Relaxed point defects in Mg2SnGeN4 (Pmn21)

Each is one defect in a periodic cell, named by the atoms that it adds and removes. Nearby atoms may have rearranged, and its site needn't be the most stable one. Unless it was free, the lattice is the bulk crystal's, which may come from another functional.

One interstitial K atom (Ge8KMg16N32Sn8, charge -1), loosely relaxed in r2SCAN:
65
Lattice="6.5318 5.8556 -5.3288 6.5318 -5.8556 -5.3288 -6.5318 5.8556 -5.3288" pbc="T T T"
Mg 4.934 4.904 -13.342
N 3.375 3.619 -12.974
N 6.542 3.93 -12.566
N 4.455 6.681 -12.417
N 1.637 4.929 -10.971
Sn 3.404 3.843 -10.925
Mg 1.663 6.91 -10.822
Mg 1.665 0.976 -10.719
Mg 4.885 0.974 -10.674
Mg 11.519 1.007 -10.698
Ge 6.569 3.908 -10.699
Ge 0.033 9.791 -10.677
Mg 8.195 1.075 -10.43
Mg 4.829 6.79 -10.408
N 6.494 2.133 -10.119
N 0.027 7.997 -10.088
N 5.031 4.767 -10.037
N 3.255 2.013 -9.87
N 9.921 1.955 -9.858
N 3.18 7.84 -9.842
K 1.322 3.65 -8.961
Mg 4.756 -0.907 -8.081
Sn 6.454 2.104 -8.056
Mg 1.649 -0.956 -7.981
Ge 9.783 1.943 -7.986
Mg -1.554 4.792 -7.957
Mg 4.819 4.843 -7.96
Ge 3.232 7.799 -7.981
Sn 0.031 7.873 -8.006
Mg 8.238 -0.908 -7.911
Ge 3.269 1.928 -7.925
Sn -0.251 1.72 -7.821
N 6.448 -1.828 -7.722
N 8.162 1.142 -7.596
N 4.709 6.8 -7.481
N 3.253 -2.128 -7.381
N 4.819 1.037 -7.414
N -3.246 3.73 -7.428
N -1.646 6.804 -7.434
N 1.798 0.97 -7.312
N 1.711 6.91 -7.29
N 3.263 3.711 -7.248
N 6.515 3.97 -7.219
N -0.087 3.767 -6.963
Mg 1.608 4.948 -6.896
Ge 6.512 -1.84 -5.881
N 6.605 -3.661 -5.624
Mg 4.985 0.941 -5.351
Sn -3.282 3.842 -5.361
Sn 3.34 -2.01 -5.323
Mg 1.627 0.936 -5.263
Sn 3.376 3.757 -5.155
Ge -0.079 3.812 -5.107
N 5.138 -1.04 -4.809
N 1.587 4.837 -4.8
N -1.617 4.872 -4.76
N 1.572 -1.074 -4.735
N -4.982 4.863 -4.747
N 5.058 4.875 -4.732
N 3.332 1.813 -4.604
N -0.006 2.018 -4.608
Ge 3.339 1.798 -2.751
Mg 1.658 -1.024 -2.677
Sn 0.023 1.945 -2.488
N 1.856 0.903 -2.145

One interstitial K atom (Ge20KMg40N80Sn20, charge +1), loosely relaxed in r2SCAN:
161
Lattice="-13.0637 0 0 -6.5318 -5.8556 10.6576 -6.5318 11.7113 5.3288" pbc="T T T"
Mg -4.882 -1.002 2.625
Ge -9.808 1.938 2.607
Sn -13.053 2.018 2.625
Ge -3.238 1.972 2.649
Mg -11.425 4.886 2.637
Mg -14.678 -0.965 2.703
Mg -11.419 -0.982 2.668
Mg -8.172 -0.982 2.683
Sn -6.558 2.04 2.678
Mg -14.698 4.88 2.664
Mg -8.183 4.891 2.676
Mg -4.88 4.886 2.685
N -4.798 1 3.141
N -14.78 1.02 3.234
N -11.332 1.009 3.225
N -8.279 1.008 3.212
N -9.807 3.721 3.203
N -14.779 6.888 3.207
N -11.339 6.889 3.218
N -8.276 6.889 3.219
N -3.261 3.74 3.259
N -4.8 6.874 3.252
N -13.054 3.912 3.401
N -6.53 3.938 3.42
Mg -4.891 0.926 5.241
Sn -16.322 -2.044 5.291
Ge -13.049 -1.982 5.302
Sn -9.791 -2.046 5.318
Ge -6.522 -1.976 5.28
Mg -14.669 0.949 5.31
Mg -8.182 0.937 5.284
Mg -11.442 0.954 5.315
Sn -16.338 3.818 5.341
Sn -9.812 3.801 5.275
Ge -13.065 3.887 5.272
Ge -6.526 3.889 5.293
Mg -14.676 6.802 5.292
Mg -11.441 6.79 5.309
Mg -8.147 6.773 5.287
Sn -16.342 9.683 5.297
Ge -6.505 9.762 5.268
Mg -17.962 6.796 5.362
Sn -9.65 9.57 5.443
Ge -13.125 9.676 5.38
N -6.529 2.06 5.776
N -8.085 4.804 5.844
N -6.554 7.975 5.84
N -11.485 10.656 5.806
N -14.588 -1.053 5.888
N -11.523 -1.041 5.901
N -8.055 -1.048 5.881
N -4.988 -1.049 5.875
N -13.061 2.108 5.889
N -18.072 4.803 5.934
N -14.588 4.826 5.865
N -11.532 4.811 5.882
N -18.052 10.682 5.902
N -14.608 10.679 5.925
N -8.009 10.691 5.947
N -16.332 1.877 6.019
N -16.293 7.791 6.037
N -13.052 7.917 5.95
N -9.798 1.909 6.065
N -9.787 7.682 6.125
Sn -6.544 1.893 7.836
Ge -16.317 1.898 7.886
Ge -9.799 1.935 7.936
Mg -14.683 4.876 7.94
Mg -8.226 4.864 7.906
Ge -16.31 7.821 7.899
Sn -19.622 7.892 7.905
Ge -16.312 -3.92 7.951
Ge -9.801 -3.901 8.001
Sn -6.529 -3.853 7.968
Mg -17.94 -1.004 7.972
Mg -8.163 -0.999 7.972
Mg -14.717 -0.947 7.976
Mg -11.396 -0.93 7.987
Sn -13.069 2.02 7.965
Mg -11.436 4.858 7.97
Ge -9.795 7.744 7.996
Sn -13.065 7.826 8.022
Sn -13.066 -3.66 8.086
Mg -17.969 4.835 8.124
N -16.247 3.667 8.426
N -17.873 6.928 8.387
N -17.855 0.989 8.523
N -8.281 0.976 8.535
N -9.824 3.717 8.535
N -19.723 3.785 8.517
N -9.786 9.556 8.528
N -16.304 -2.141 8.552
N -9.793 -2.109 8.555
N -14.792 1.006 8.556
N -11.332 1.035 8.562
N -11.327 6.835 8.596
N -8.239 6.846 8.564
N -14.823 6.858 8.573
N -16.321 9.582 8.566
N -6.522 -1.953 8.734
N -13.064 3.915 8.746
N -13.048 9.751 8.73
N -11.329 -4.72 8.763
N -13.06 -1.799 8.805
N -19.586 9.755 8.761
Ge -19.634 3.785 10.347
N -18.027 4.813 10.395
Mg -17.889 6.911 10.396
Sn -16.276 3.787 10.501
Mg -17.962 -4.895 10.64
Ge -19.585 -1.958 10.61
Sn -16.32 -2.03 10.633
Sn -9.782 -1.997 10.634
Mg -17.953 0.954 10.613
Mg -11.438 0.972 10.648
Mg -8.155 0.952 10.627
Sn -9.813 3.807 10.602
Ge -13.061 3.894 10.615
Mg -21.223 6.814 10.634
Mg -14.681 -4.889 10.666
Mg -8.146 -4.887 10.662
Ge -13.066 -1.891 10.682
Mg -14.697 0.974 10.653
Mg -14.704 6.8 10.668
Mg -11.434 6.797 10.677
Mg -11.43 -4.765 10.866
N -19.579 -3.743 11.206
N -18.052 -1.028 11.206
N -8.044 -1.022 11.226
N -19.576 2.106 11.174
N -13.064 2.113 11.223
N -21.109 4.767 11.168
N -14.603 4.81 11.216
N -11.526 4.811 11.226
N -13.068 7.952 11.215
N -13.101 -3.685 11.254
N -14.617 -1 11.253
N -11.51 -1.006 11.256
N -19.549 7.947 11.286
N -16.329 -3.934 11.393
N -9.736 -3.876 11.442
N -9.791 1.919 11.404
N -16.342 1.952 11.41
N -22.849 7.77 11.405
N -16.356 7.754 11.444
K -19.034 5.543 12.372
Ge -22.87 1.928 13.277
Sn -19.589 2.031 13.255
Ge -16.336 1.966 13.281
Sn -13.061 2.016 13.3
Mg -14.733 4.872 13.299
Mg -11.453 4.874 13.3
Mg -21.352 4.83 13.358
N -22.918 3.711 13.887
N -24.378 6.86 13.875
N -21.283 6.869 13.875
N -14.799 6.862 13.899
N -16.309 3.719 13.99
N -13.084 3.927 14.062
N -19.642 3.887 14.163
Mg -17.853 4.921 14.375
